Relaxed structures from a DFT study of Al(iPr-amd)(CH3)2 adsorbed on Cu(111)

They can include metastable forms and reference structures, such as a clean host or a free molecule. Learned potentials proposed many of the starting structures, and made any amorphous part.

A slab (AlC10Cu100H23N2), relaxed in rev-vdW-DF2 with the first 50 atoms held:
136
Lattice="12.7551 0 0 -6.3776 11.0463 0 0 0 27.5" pbc="T T F"
Cu 1.275 0.736 6
Cu 3.826 0.736 6
Cu 6.378 0.736 6
Cu 8.929 0.736 6
Cu 11.48 0.736 6
Cu 0 2.946 6
Cu 2.551 2.946 6
Cu 5.102 2.946 6
Cu 7.653 2.946 6
Cu 10.204 2.946 6
Cu -1.276 5.155 6
Cu 1.275 5.155 6
Cu 3.826 5.155 6
Cu 6.378 5.155 6
Cu 8.929 5.155 6
Cu -2.551 7.364 6
Cu 0 7.364 6
Cu 2.551 7.364 6
Cu 5.102 7.364 6
Cu 7.653 7.364 6
Cu -3.827 9.573 6
Cu -1.276 9.573 6
Cu 1.275 9.573 6
Cu 3.826 9.573 6
Cu 6.378 9.573 6
Cu 0 0 8.083
Cu 2.551 0 8.083
Cu 5.102 0 8.083
Cu 7.653 0 8.083
Cu 10.204 0 8.083
Cu -1.276 2.209 8.083
Cu 1.276 2.209 8.083
Cu 3.826 2.209 8.083
Cu 6.378 2.209 8.083
Cu 8.929 2.209 8.083
Cu -2.551 4.418 8.083
Cu 0 4.418 8.083
Cu 2.551 4.418 8.083
Cu 5.102 4.418 8.083
Cu 7.653 4.418 8.083
Cu -3.827 6.628 8.083
Cu -1.276 6.628 8.083
Cu 1.275 6.628 8.083
Cu 3.826 6.628 8.083
Cu 6.378 6.628 8.083
Cu -5.102 8.837 8.083
Cu -2.551 8.837 8.083
Cu 0 8.837 8.083
Cu 2.551 8.837 8.083
Cu 5.102 8.837 8.083
Cu -0.005 1.477 10.147
Cu 3.826 3.682 10.149
Cu -2.553 5.891 10.148
Cu 2.549 5.893 10.149
Cu 5.101 5.89 10.146
Cu 7.652 5.891 10.148
Cu 3.822 8.104 10.147
Cu 6.377 8.103 10.145
Cu 5.097 10.314 10.148
Cu 2.551 1.476 10.15
Cu 5.102 1.474 10.151
Cu 7.651 1.475 10.152
Cu 10.199 1.476 10.152
Cu -1.278 3.684 10.152
Cu 1.274 3.684 10.152
Cu 6.376 3.682 10.152
Cu 8.926 3.682 10.151
Cu -0.002 5.894 10.152
Cu -3.828 8.111 10.165
Cu -1.276 8.103 10.151
Cu 1.271 8.104 10.151
Cu -5.098 10.309 10.163
Cu -2.559 10.309 10.167
Cu -0.001 10.314 10.151
Cu 2.547 10.313 10.153
Cu 6.375 0.743 12.218
Cu 8.923 0.742 12.22
Cu 11.473 0.743 12.21
Cu 1.265 0.757 12.198
Cu 3.827 0.754 12.21
Cu 7.649 2.95 12.22
Cu -0.006 2.955 12.216
Cu 2.547 2.955 12.218
Cu 5.099 2.953 12.22
Cu 10.198 2.95 12.217
Cu -1.278 5.157 12.216
Cu 1.272 5.16 12.217
Cu 3.822 5.157 12.206
Cu 6.372 5.154 12.218
Cu 8.924 5.157 12.21
Cu -2.548 7.359 12.203
Cu -0.002 7.367 12.22
Cu 2.544 7.369 12.207
Cu 5.095 7.367 12.195
Cu 7.638 7.357 12.201
Cu -1.269 9.576 12.211
Cu 1.273 9.578 12.221
Cu 3.815 9.578 12.219
Cu 6.356 9.574 12.199
Cu -3.828 9.582 12.262
H -4.475 9.317 14.176
H 12.19 0.469 14.886
H -3.62 6.314 14.923
H 6.808 5.447 15.04
H 4.737 6.097 14.988
H 3.773 7.6 14.978
H 4.058 9.758 14.991
H -3.903 10.811 15.021
H -2.921 9.312 15.105
C -3.947 9.712 15.082
H 10.69 1.106 15.61
C 4.488 7.002 15.56
H 9.094 4.694 15.664
C 11.517 0.396 15.758
C 8.79 5.742 15.801
C 5.716 7.791 15.89
C 4.615 10.018 15.92
C 7.276 5.856 15.962
N 6.934 7.265 16.086
N 5.752 9.122 16.058
H 3.986 6.686 16.489
Al -5.121 9.019 16.532
H 12.081 0.703 16.655
H -3.452 6.136 16.694
H 7.063 3.975 17.036
H 2.801 10.613 16.967
C 3.649 9.925 17.106
C 6.79 5.034 17.16
H 3.245 8.909 17.223
H 5.699 5.091 17.276
H 4.169 10.195 18.038
H 7.252 5.408 18.087
C -4.662 9.342 18.415
H -4.598 10.418 18.645
H -3.684 8.906 18.678
H 7.345 8.905 19.095

A slab (AlC10Cu100H23N2), relaxed in rev-vdW-DF2 with the first 50 atoms held:
136
Lattice="12.7551 0 0 -6.3776 11.0463 0 0 0 27.5" pbc="T T F"
Cu 1.275 0.736 6
Cu 3.826 0.736 6
Cu 6.378 0.736 6
Cu 8.929 0.736 6
Cu 11.48 0.736 6
Cu 0 2.946 6
Cu 2.551 2.946 6
Cu 5.102 2.946 6
Cu 7.653 2.946 6
Cu 10.204 2.946 6
Cu -1.276 5.155 6
Cu 1.275 5.155 6
Cu 3.826 5.155 6
Cu 6.378 5.155 6
Cu 8.929 5.155 6
Cu -2.551 7.364 6
Cu 0 7.364 6
Cu 2.551 7.364 6
Cu 5.102 7.364 6
Cu 7.653 7.364 6
Cu -3.827 9.573 6
Cu -1.276 9.573 6
Cu 1.275 9.573 6
Cu 3.826 9.573 6
Cu 6.378 9.573 6
Cu 0 0 8.083
Cu 2.551 0 8.083
Cu 5.102 0 8.083
Cu 7.653 0 8.083
Cu 10.204 0 8.083
Cu -1.276 2.209 8.083
Cu 1.276 2.209 8.083
Cu 3.826 2.209 8.083
Cu 6.378 2.209 8.083
Cu 8.929 2.209 8.083
Cu -2.551 4.418 8.083
Cu 0 4.418 8.083
Cu 2.551 4.418 8.083
Cu 5.102 4.418 8.083
Cu 7.653 4.418 8.083
Cu -3.827 6.628 8.083
Cu -1.276 6.628 8.083
Cu 1.275 6.628 8.083
Cu 3.826 6.628 8.083
Cu 6.378 6.628 8.083
Cu -5.102 8.837 8.083
Cu -2.551 8.837 8.083
Cu 0 8.837 8.083
Cu 2.551 8.837 8.083
Cu 5.102 8.837 8.083
Cu 1.273 3.683 10.149
Cu 3.824 3.68 10.147
Cu 6.375 3.68 10.148
Cu 8.926 3.681 10.148
Cu 2.546 5.895 10.146
Cu 5.101 5.894 10.144
Cu 3.821 8.105 10.147
Cu 5.098 10.313 10.147
Cu -0.002 1.475 10.152
Cu 2.55 1.472 10.15
Cu 5.1 1.472 10.153
Cu 7.649 1.473 10.151
Cu 10.201 1.475 10.152
Cu -1.278 3.684 10.152
Cu -2.552 5.894 10.151
Cu -0.005 5.895 10.15
Cu 7.651 5.9 10.164
Cu -3.835 8.099 10.169
Cu -1.278 8.104 10.151
Cu 1.271 8.104 10.152
Cu 6.383 8.099 10.164
Cu -5.102 10.312 10.15
Cu -2.552 10.311 10.151
Cu -0.003 10.312 10.152
Cu 2.546 10.312 10.152
Cu 1.271 0.745 12.219
Cu 3.822 0.742 12.221
Cu 6.372 0.739 12.219
Cu 8.922 0.74 12.217
Cu 11.473 0.745 12.215
Cu 2.545 2.948 12.208
Cu 5.092 2.944 12.219
Cu 7.647 2.947 12.211
Cu 10.201 2.947 12.217
Cu -0.004 2.95 12.217
Cu 6.36 5.145 12.198
Cu 8.933 5.148 12.202
Cu -1.277 5.157 12.219
Cu 1.268 5.159 12.204
Cu 3.819 5.157 12.196
Cu -2.545 7.366 12.212
Cu -0.003 7.369 12.22
Cu 2.54 7.371 12.215
Cu 5.079 7.365 12.199
Cu -3.827 9.589 12.211
Cu -1.279 9.579 12.218
Cu 1.269 9.578 12.22
Cu 3.82 9.58 12.208
Cu 6.368 9.591 12.199
Cu 7.651 7.368 12.266
H 6.955 7.014 14.173
H 7.489 3.891 14.922
H 4.758 9.417 14.883
H 5.081 3.285 15.013
H 3.077 4.164 14.979
H 2.288 5.766 14.982
H 2.812 7.872 15.001
H 8.5 6.791 15.089
C 7.532 7.316 15.084
H 7.711 8.402 15.055
C 2.934 5.088 15.557
H 3.343 10.224 15.609
H 7.264 2.282 15.652
C 7.076 3.356 15.793
C 4.084 9.424 15.756
C 5.583 3.636 15.943
C 4.245 5.732 15.884
C 3.4 8.07 15.925
N 5.399 5.073 16.071
N 4.43 7.05 16.059
H 2.405 4.824 16.487
Al 6.29 6.735 16.528
H 7.622 3.687 16.693
H 4.682 9.668 16.651
H 5.158 1.784 17.004
H 1.673 8.868 16.982
C 4.998 2.866 17.131
C 2.438 8.089 17.118
H 3.917 3.037 17.234
H 1.922 7.126 17.241
H 2.992 8.302 18.046
H 5.486 3.184 18.065
C 6.786 6.986 18.412
H 7.72 6.456 18.662
H 6.952 8.048 18.657
H 6.003 6.612 19.092

A slab (AlC10Cu100H23N2), relaxed in rev-vdW-DF2 with the first 50 atoms held:
136
Lattice="12.7551 0 0 -6.3776 11.0463 0 0 0 27.5" pbc="T T F"
Cu 1.275 0.736 6
Cu 3.826 0.736 6
Cu 6.378 0.736 6
Cu 8.929 0.736 6
Cu 11.48 0.736 6
Cu 0 2.946 6
Cu 2.551 2.946 6
Cu 5.102 2.946 6
Cu 7.653 2.946 6
Cu 10.204 2.946 6
Cu -1.276 5.155 6
Cu 1.275 5.155 6
Cu 3.826 5.155 6
Cu 6.378 5.155 6
Cu 8.929 5.155 6
Cu -2.551 7.364 6
Cu 0 7.364 6
Cu 2.551 7.364 6
Cu 5.102 7.364 6
Cu 7.653 7.364 6
Cu -3.827 9.573 6
Cu -1.276 9.573 6
Cu 1.275 9.573 6
Cu 3.826 9.573 6
Cu 6.378 9.573 6
Cu 0 0 8.083
Cu 2.551 0 8.083
Cu 5.102 0 8.083
Cu 7.653 0 8.083
Cu 10.204 0 8.083
Cu -1.276 2.209 8.083
Cu 1.276 2.209 8.083
Cu 3.826 2.209 8.083
Cu 6.378 2.209 8.083
Cu 8.929 2.209 8.083
Cu -2.551 4.418 8.083
Cu 0 4.418 8.083
Cu 2.551 4.418 8.083
Cu 5.102 4.418 8.083
Cu 7.653 4.418 8.083
Cu -3.827 6.628 8.083
Cu -1.276 6.628 8.083
Cu 1.275 6.628 8.083
Cu 3.826 6.628 8.083
Cu 6.378 6.628 8.083
Cu -5.102 8.837 8.083
Cu -2.551 8.837 8.083
Cu 0 8.837 8.083
Cu 2.551 8.837 8.083
Cu 5.102 8.837 8.083
Cu 2.548 1.472 10.146
Cu 5.097 1.472 10.144
Cu 7.654 1.474 10.148
Cu 1.272 3.684 10.15
Cu 6.377 3.683 10.15
Cu -0.004 5.894 10.149
Cu 7.653 5.895 10.147
Cu 1.271 8.101 10.149
Cu 6.377 8.103 10.148
Cu -2.554 10.309 10.15
Cu -0.003 10.308 10.146
Cu -0.003 1.474 10.151
Cu 10.204 1.475 10.152
Cu -1.279 3.684 10.152
Cu 3.824 3.692 10.162
Cu 8.928 3.684 10.152
Cu -2.552 5.894 10.151
Cu 2.554 5.89 10.166
Cu 5.093 5.891 10.163
Cu -3.827 8.103 10.152
Cu -1.279 8.101 10.15
Cu 3.824 8.103 10.152
Cu -5.104 10.309 10.151
Cu 2.549 10.311 10.151
Cu 5.101 10.311 10.152
Cu 1.267 0.735 12.211
Cu 3.819 0.735 12.21
Cu 6.373 0.736 12.193
Cu 8.926 0.739 12.213
Cu 11.474 0.74 12.219
Cu -0.01 2.947 12.215
Cu 2.536 2.937 12.198
Cu 5.105 2.937 12.202
Cu 7.654 2.946 12.217
Cu 10.199 2.948 12.22
Cu -1.284 5.159 12.22
Cu 1.256 5.157 12.206
Cu 6.387 5.157 12.197
Cu 8.929 5.16 12.21
Cu -2.556 7.369 12.219
Cu -0.008 7.369 12.216
Cu 2.54 7.38 12.209
Cu 5.103 7.382 12.206
Cu 7.649 7.371 12.213
Cu -3.831 9.576 12.22
Cu -1.283 9.574 12.211
Cu 1.269 9.578 12.212
Cu 3.822 9.582 12.219
Cu 6.374 9.579 12.219
Cu 3.819 5.164 12.26
H 4.124 4.618 14.18
H 5.533 0.122 14.927
H 7.107 0.967 14.904
H 7.849 3.038 14.862
H 7.136 5.42 14.943
H 3.418 0.585 14.987
H 1.821 2.492 14.958
H 2.717 5.368 15.043
H 4.3 6.213 15.022
C 3.809 5.228 15.066
C 6.204 0.777 15.501
H 8.811 5.233 15.517
H 1.062 1.026 15.627
C 7.762 4.992 15.743
C 1.84 1.783 15.803
C 7.558 3.482 15.843
C 3.215 1.133 15.935
C 5.523 2.054 15.881
N 4.205 2.186 16.097
N 6.145 3.227 16.077
H 6.51 0.232 16.409
Al 4.454 4.059 16.544
H 1.586 2.334 16.724
H 9.515 3.083 16.703
H 7.491 5.48 16.694
C 8.457 2.88 16.927
H -3.906 10.395 16.937
H 8.331 1.791 17.004
C 3.237 0.126 17.09
H -2.165 10.674 17.176
H 8.216 3.323 17.906
H 3.028 0.638 18.041
C 4.183 4.59 18.415
H 4.665 5.556 18.64
H 3.114 4.708 18.655
H 4.597 3.845 19.114

A slab (AlC10Cu100H23N2), relaxed in rev-vdW-DF2 with the first 50 atoms held:
136
Lattice="12.7551 0 0 -6.3776 11.0463 0 0 0 27.5" pbc="T T F"
Cu 1.275 0.736 6
Cu 3.826 0.736 6
Cu 6.378 0.736 6
Cu 8.929 0.736 6
Cu 11.48 0.736 6
Cu 0 2.946 6
Cu 2.551 2.946 6
Cu 5.102 2.946 6
Cu 7.653 2.946 6
Cu 10.204 2.946 6
Cu -1.276 5.155 6
Cu 1.275 5.155 6
Cu 3.826 5.155 6
Cu 6.378 5.155 6
Cu 8.929 5.155 6
Cu -2.551 7.364 6
Cu 0 7.364 6
Cu 2.551 7.364 6
Cu 5.102 7.364 6
Cu 7.653 7.364 6
Cu -3.827 9.573 6
Cu -1.276 9.573 6
Cu 1.275 9.573 6
Cu 3.826 9.573 6
Cu 6.378 9.573 6
Cu 0 0 8.083
Cu 2.551 0 8.083
Cu 5.102 0 8.083
Cu 7.653 0 8.083
Cu 10.204 0 8.083
Cu -1.276 2.209 8.083
Cu 1.276 2.209 8.083
Cu 3.826 2.209 8.083
Cu 6.378 2.209 8.083
Cu 8.929 2.209 8.083
Cu -2.551 4.418 8.083
Cu 0 4.418 8.083
Cu 2.551 4.418 8.083
Cu 5.102 4.418 8.083
Cu 7.653 4.418 8.083
Cu -3.827 6.628 8.083
Cu -1.276 6.628 8.083
Cu 1.275 6.628 8.083
Cu 3.826 6.628 8.083
Cu 6.378 6.628 8.083
Cu -5.102 8.837 8.083
Cu -2.551 8.837 8.083
Cu 0 8.837 8.083
Cu 2.551 8.837 8.083
Cu 5.102 8.837 8.083
Cu 2.545 1.473 10.145
Cu 7.654 1.475 10.147
Cu -1.28 3.683 10.149
Cu 1.27 3.685 10.147
Cu 3.825 3.686 10.148
Cu -2.553 5.89 10.149
Cu -0.005 5.892 10.15
Cu -3.829 8.1 10.15
Cu -5.107 10.311 10.146
Cu 2.55 10.312 10.149
Cu -0.005 1.474 10.15
Cu 5.1 1.476 10.151
Cu 10.203 1.475 10.152
Cu 6.376 3.684 10.152
Cu 8.927 3.684 10.151
Cu 2.549 5.893 10.152
Cu 5.101 5.893 10.152
Cu 7.651 5.891 10.152
Cu -1.278 8.108 10.166
Cu 1.274 8.101 10.152
Cu 3.824 8.102 10.153
Cu 6.374 8.101 10.152
Cu -2.546 10.306 10.163
Cu -0.008 10.307 10.165
Cu 5.098 10.312 10.152
Cu 1.265 0.739 12.21
Cu 8.926 0.741 12.214
Cu 11.474 0.74 12.221
Cu 3.814 0.752 12.203
Cu 6.378 0.754 12.199
Cu -0.009 2.948 12.21
Cu 10.199 2.948 12.218
Cu 2.543 2.952 12.197
Cu 5.095 2.956 12.219
Cu 7.65 2.953 12.212
Cu -1.282 5.155 12.216
Cu 1.271 5.156 12.214
Cu 3.821 5.159 12.216
Cu 6.371 5.159 12.22
Cu 8.921 5.155 12.219
Cu -2.565 7.355 12.206
Cu 0.002 7.357 12.21
Cu 2.55 7.365 12.219
Cu 5.096 7.366 12.219
Cu 7.644 7.363 12.215
Cu -3.847 9.575 12.198
Cu 1.283 9.575 12.207
Cu 3.824 9.577 12.22
Cu 6.366 9.577 12.212
Cu -1.277 9.572 12.261
H -1.644 10.084 14.192
H 5.023 3.085 14.936
H 2.836 3.33 14.919
H 0.812 0.246 15.028
H 6.824 1.37 14.983
H 1.356 2.332 14.993
H -1.629 8.484 15.041
H -4.607 9 14.965
H -0.15 9.499 15.035
C -1.25 9.518 15.075
C 2.261 2.628 15.541
H 7.413 2.934 15.597
H 6.507 8.986 15.658
C 6.722 2.103 15.8
C -5.217 9.332 15.822
C 3.086 1.437 15.917
C 5.283 2.602 15.906
C -5.166 10.852 15.969
N 2.601 0.204 16.127
N 4.414 1.454 16.112
H 1.946 3.166 16.45
Al -1.995 10.613 16.565
H 7.03 1.619 16.742
H -4.829 8.845 16.732
H 5.819 4.501 16.821
C 5.149 3.65 17.017
H 5.669 11.01 16.984
C 0.336 0.276 17.135
H 4.124 4.038 17.091
H 0.351 1.37 17.238
H 5.42 3.208 17.988
H -5.68 10.884 18.079
C -1.642 10.119 18.432
H -2.006 9.104 18.663
H -0.564 10.125 18.662
H -2.132 10.811 19.134

A slab (Cu100), relaxed in rev-vdW-DF2 with the first 50 atoms held:
100
Lattice="12.7551 0 0 -6.3776 11.0463 0 0 0 20" pbc="T T F"
Cu 1.275 0.736 6
Cu 3.826 0.736 6
Cu 6.378 0.736 6
Cu 8.929 0.736 6
Cu 11.48 0.736 6
Cu 0 2.946 6
Cu 2.551 2.946 6
Cu 5.102 2.946 6
Cu 7.653 2.946 6
Cu 10.204 2.946 6
Cu -1.276 5.155 6
Cu 1.275 5.155 6
Cu 3.826 5.155 6
Cu 6.378 5.155 6
Cu 8.929 5.155 6
Cu -2.551 7.364 6
Cu 0 7.364 6
Cu 2.551 7.364 6
Cu 5.102 7.364 6
Cu 7.653 7.364 6
Cu -3.827 9.573 6
Cu -1.276 9.573 6
Cu 1.275 9.573 6
Cu 3.826 9.573 6
Cu 6.378 9.573 6
Cu 0 0 8.083
Cu 2.551 0 8.083
Cu 5.102 0 8.083
Cu 7.653 0 8.083
Cu 10.204 0 8.083
Cu -1.276 2.209 8.083
Cu 1.276 2.209 8.083
Cu 3.826 2.209 8.083
Cu 6.378 2.209 8.083
Cu 8.929 2.209 8.083
Cu -2.551 4.418 8.083
Cu 0 4.418 8.083
Cu 2.551 4.418 8.083
Cu 5.102 4.418 8.083
Cu 7.653 4.418 8.083
Cu -3.827 6.628 8.083
Cu -1.276 6.628 8.083
Cu 1.275 6.628 8.083
Cu 3.826 6.628 8.083
Cu 6.378 6.628 8.083
Cu -5.102 8.837 8.083
Cu -2.551 8.837 8.083
Cu 0 8.837 8.083
Cu 2.551 8.837 8.083
Cu 5.102 8.837 8.083
Cu -0.001 1.474 10.152
Cu 2.55 1.473 10.152
Cu 5.101 1.473 10.152
Cu 7.652 1.473 10.152
Cu 10.203 1.474 10.152
Cu -1.276 3.683 10.152
Cu 1.275 3.683 10.152
Cu 3.826 3.682 10.152
Cu 6.377 3.682 10.152
Cu 8.928 3.683 10.152
Cu -2.552 5.892 10.152
Cu -0.001 5.892 10.152
Cu 2.55 5.892 10.152
Cu 5.101 5.892 10.152
Cu 7.652 5.891 10.152
Cu -3.828 8.101 10.152
Cu -1.277 8.101 10.152
Cu 1.275 8.101 10.152
Cu 3.826 8.101 10.152
Cu 6.377 8.101 10.152
Cu -5.103 10.311 10.152
Cu -2.552 10.31 10.152
Cu -0.001 10.31 10.152
Cu 2.55 10.31 10.152
Cu 5.101 10.31 10.152
Cu 1.273 0.738 12.214
Cu 3.824 0.738 12.214
Cu 6.375 0.738 12.214
Cu 8.926 0.738 12.214
Cu 11.477 0.738 12.214
Cu -0.003 2.947 12.214
Cu 2.548 2.947 12.214
Cu 5.099 2.947 12.214
Cu 7.65 2.947 12.214
Cu 10.201 2.947 12.214
Cu -1.279 5.157 12.214
Cu 1.273 5.157 12.214
Cu 3.824 5.157 12.214
Cu 6.375 5.156 12.214
Cu 8.926 5.157 12.214
Cu -2.554 7.366 12.214
Cu -0.003 7.366 12.214
Cu 2.548 7.366 12.214
Cu 5.099 7.366 12.214
Cu 7.65 7.366 12.214
Cu -3.829 9.575 12.214
Cu -1.278 9.575 12.214
Cu 1.273 9.575 12.214
Cu 3.824 9.575 12.214
Cu 6.375 9.575 12.214
